Relaxed point defects in CdCa3S4 (C2/m)

Each is one defect in a periodic cell, named by the atoms that it adds and removes. Nearby atoms may have rearranged, and its site needn't be the most stable one. Unless it was free, the lattice is the bulk crystal's, which may come from another functional.

One Cd vacancy (Ca24Cd7S32), relaxed in r2SCAN+rVV10:
63
Lattice="1.1725 7.9561 -6.7804 1.1725 -7.9561 -6.7804 -15.4688 0 13.524" pbc="T T T"
S -0.034 0 -9.316
Ca -1.808 -1.992 -8.475
Ca -1.808 1.992 -8.475
S -3.664 0 -7.625
Cd 1.172 -4.075 -6.78
Cd 1.172 0 -6.78
Cd 1.172 4.075 -6.78
S -0.541 -1.986 -5.974
S -0.541 1.986 -5.974
S -0.623 -5.882 -5.937
S -0.623 5.882 -5.937
Ca -2.404 -3.955 -5.103
Ca -2.402 0 -5.127
Ca -2.404 3.955 -5.103
S -4.202 -1.984 -4.267
S -4.202 1.984 -4.267
Ca -5.982 0 -3.394
Ca 0.576 -1.968 -3.348
Ca 0.576 1.968 -3.348
S -1.25 0 -2.63
S -1.201 -3.984 -2.529
S -7.768 -1.985 -2.544
S -7.768 1.985 -2.544
S -1.201 3.984 -2.529
Ca -2.946 -1.965 -1.669
Ca -9.615 0 -1.686
Ca -2.946 1.965 -1.669
S -4.836 -3.981 -0.838
S -4.835 0 -0.826
S -4.836 3.981 -0.838
Cd -6.562 -5.961 -0.018
Cd -6.562 -1.99 -0.018
Cd -6.562 1.99 -0.018
Cd -6.562 5.961 -0.018
S -8.288 -3.981 0.801
S -8.289 0 0.789
S -8.288 3.981 0.801
Ca -10.178 -1.965 1.633
Ca -3.509 0 1.65
Ca -10.178 1.965 1.633
S -11.923 -3.984 2.493
S -5.356 -1.985 2.507
S -5.356 1.985 2.507
S -11.923 3.984 2.493
S -11.874 0 2.594
Ca -13.7 -1.968 3.311
Ca -13.7 1.968 3.311
Ca -7.148 -3.978 3.372
Ca -7.142 0 3.357
Ca -7.148 3.978 3.372
S -8.922 -1.984 4.23
S -8.922 1.984 4.23
Ca -10.72 -3.955 5.067
Ca -10.722 0 5.09
Ca -10.72 3.955 5.067
S -12.501 -5.882 5.9
S -12.583 -1.986 5.937
S -12.583 1.986 5.937
S -12.501 5.882 5.9
S -9.46 0 7.588
Ca -11.316 -1.992 8.438
Ca -11.316 1.992 8.438
S -13.09 0 9.279
